Relaxed crystal structures

TaTeCl9 (C2/c), relaxed in r2SCAN+rVV10:
{"group": "C2/c", "cell": {"a": 21.535, "b": 6.225, "c": 19.13, "beta": 106.26}, "sites": [["Ta", "8f", 0.1477, 0.2125, 0.3761], ["Te", "8f", 0.0803, 0.309, 0.1566], ["Cl", "8f", 0.0238, 0.402, 0.5906], ["Cl", "8f", 0.0438, 0.0429, 0.3599], ["Cl", "8f", 0.0856, 0.4929, 0.2966], ["Cl", "8f", 0.0887, 0.1063, 0.0563], ["Cl", "8f", 0.1378, 0.3897, 0.4767], ["Cl", "8f", 0.1497, 0.0163, 0.2638], ["Cl", "8f", 0.1803, 0.4705, 0.172], ["Cl", "8f", 0.1989, 0.0794, 0.9386], ["Cl", "8f", 0.2399, 0.3916, 0.3727]]}
